Relaxed structures: Fm-3m LaSe(100) on Fm-3m TiN(100)

1 cell of LaSe(100) on 2 of TiN(100), with [01-1] along [001]; the film is strained by −1.6% and −1.6% in the plane and +0.6% along its normal. The learned potential PET-MAD placed the film on the substrate, for up to three pairs of terminations. DFT then relaxed up to 6 Å on each side of the interface, with the rest of the substrate held and the rest of the film rigid, and the same atoms of each slab alone.

The interface (4 La, 12 N, 4 Se and 12 Ti atoms), relaxed in r2SCAN+rVV10:
32
Lattice="2.9929 2.9929 0 -2.9929 2.9929 0 0 0 38.4" pbc="T T F"
N -2.991 2.993 7.667
N 0.001 2.993 7.667
Ti -1.496 4.487 7.849
Ti 1.497 4.487 7.849
N -1.497 4.488 9.83
N 1.496 4.488 9.83
Ti -0.002 2.991 9.85
Ti 2.991 2.991 9.85
Ti 1.494 1.496 11.93
Ti 1.494 4.489 11.93
N 0 2.992 11.96
N 0 5.984 11.96
N 1.495 1.495 14.04
N 1.495 4.488 14.018
Ti -0.001 2.991 14.082
Ti -0.001 5.984 14.082
Ti 1.495 4.487 16.136
Ti 1.496 1.497 16.152
N -2.993 2.993 16.201
N -0.002 2.991 16.201
Ti -0.001 2.991 18.181
Ti 2.992 2.991 18.181
N 1.496 4.488 18.245
N -1.497 4.488 18.473
La -1.494 4.483 21.121
Se 1.5 4.483 21.432
Se -1.49 4.48 24.316
La 1.503 4.48 24.437
Se 1.502 4.479 27.413
La -1.489 4.48 27.461
La 1.499 4.485 30.324
Se -1.493 4.485 30.642

The strained slab of Fm-3m LaSe(100) alone (4 La and 4 Se atoms), relaxed in r2SCAN+rVV10:
8
Lattice="2.9929 2.9929 0 -2.9929 2.9929 0 0 0 23.04" pbc="T T F"
Se 1.502 4.479 6.787
La -1.491 4.479 7.143
Se -1.488 4.476 10.05
La 1.505 4.476 9.981
Se 1.505 4.474 13.009
La -1.487 4.474 13.058
La 1.502 4.479 15.92
Se -1.491 4.479 16.239
